Relaxed structures: Fddd Ag2SO4(001) on Fm-3m CaF2(111)

3 cells of Ag2SO4(001) on 7 of CaF2(111), with [3-10] along [2-31]; the film is strained by +1.5% and +0.0% in the plane and −0.6% along its normal. The learned potential PET-MAD placed the film on the substrate, for up to three pairs of terminations. DFT then relaxed up to 6 Å on each side of the interface, with the rest of the substrate held and the rest of the film rigid, and the same atoms of each slab alone.

The strained slab of Fddd Ag2SO4(001) alone (36 Ag, 72 O and 18 S atoms), relaxed in r2SCAN+rVV10:
126
Lattice="-1.9187 9.9698 0 -7.6747 -6.6465 0 0 0 30.72" pbc="T T F"
O -6.994 -4.948 6.541
O -5.077 0.591 6.542
O -3.157 6.129 6.541
O -5.133 -1.858 6.646
O -8.972 2.572 6.648
O -3.217 3.68 6.648
S -5.063 -0.597 7.421
S -8.902 3.834 7.421
S -3.146 4.942 7.421
Ag -7.562 -2.901 7.496
Ag -5.645 2.638 7.495
Ag -3.726 8.176 7.495
Ag -8.264 0.547 7.56
Ag -2.507 1.655 7.56
Ag -6.346 6.086 7.56
O -3.785 -0.574 8.227
O -7.624 3.858 8.226
O -1.867 4.964 8.227
O -6.255 -0.548 8.339
O -0.5 0.56 8.341
O -4.337 4.992 8.341
O -4.803 -3.267 9.845
O -7.246 -3.246 9.833
O -8.64 1.165 9.845
O -5.327 2.293 9.832
O -2.885 2.271 9.845
O -3.407 7.831 9.833
Ag -3.578 -1.088 10.595
Ag -6.547 0.122 10.635
Ag -0.792 1.23 10.636
Ag -7.416 3.344 10.594
Ag -1.661 4.451 10.594
Ag -4.629 5.662 10.636
S -6.028 -3.259 10.694
S -4.11 2.279 10.693
S -2.19 7.819 10.694
O -6.072 -4.484 11.536
O -4.152 1.054 11.536
O -4.079 3.49 11.55
O -2.235 6.593 11.535
O -5.995 -2.048 11.55
O -2.156 9.03 11.55
O -3.158 -1.48 12.95
O -6.996 2.951 12.95
O -1.24 4.059 12.95
O -7.009 0.516 12.956
O -1.253 1.624 12.956
O -5.09 6.055 12.956
Ag -5.628 -4.85 13.83
S -3.162 -2.695 13.802
Ag -6.442 -1.649 13.839
Ag -0.686 -0.542 13.839
Ag -3.709 0.689 13.83
S -6.999 1.736 13.802
S -1.243 2.844 13.802
Ag -4.524 3.889 13.839
Ag -1.791 6.227 13.83
O -7.694 -3.781 14.65
O -5.775 1.758 14.65
O -3.856 7.297 14.65
O -4.38 -2.714 14.658
O -8.217 1.717 14.658
O -2.461 2.825 14.658
O -6.737 -1.01 16.11
O -3.423 0.059 16.104
O -0.98 0.097 16.11
O -7.26 4.49 16.104
O -4.818 4.528 16.11
O -1.504 5.598 16.104
Ag -7.403 -4.421 16.922
Ag -4.677 -2.078 16.928
Ag -5.484 1.118 16.922
Ag -8.514 2.353 16.928
Ag -2.758 3.461 16.928
Ag -3.565 6.656 16.922
S -7.96 -1.032 16.959
S -2.204 0.075 16.959
S -6.041 4.506 16.959
O -7.97 -2.253 17.803
O -2.214 -1.145 17.803
O -7.954 0.182 17.811
O -2.198 1.29 17.811
O -6.051 3.286 17.803
O -6.035 5.721 17.811
O -6.996 -4.803 19.223
O -5.09 -1.699 19.229
O -5.077 0.735 19.223
O -8.928 2.732 19.229
O -3.172 3.84 19.229
O -3.158 6.274 19.223
S -7.001 -6.018 20.076
S -5.082 -0.479 20.076
S -3.163 5.06 20.076
Ag -4.541 -3.823 20.185
Ag -7.537 -2.669 20.172
Ag -8.378 0.608 20.185
Ag -2.622 1.716 20.185
Ag -5.618 2.87 20.172
Ag -3.7 8.409 20.172
O -6.302 -0.495 20.929
O -3.859 -0.46 20.924
O -0.546 0.613 20.929
O -7.696 3.971 20.924
O -4.383 5.044 20.929
O -1.94 5.078 20.924
O -7.271 -3.268 22.509
O -4.797 -3.243 22.532
O -8.635 1.188 22.532
O -5.353 2.271 22.509
O -2.878 2.296 22.532
O -3.434 7.809 22.509
Ag -3.542 -1.011 23.251
Ag -6.603 0.021 23.265
Ag -0.847 1.129 23.265
Ag -7.38 3.42 23.251
Ag -1.624 4.528 23.251
Ag -4.684 5.56 23.265
S -6.042 -3.261 23.385
S -4.124 2.277 23.385
S -2.205 7.816 23.385
O -6.056 -4.495 24.2
O -6.047 -2.041 24.219
O -4.138 1.044 24.2
O -4.128 3.498 24.219
O -2.219 6.582 24.2
O -2.209 9.037 24.219
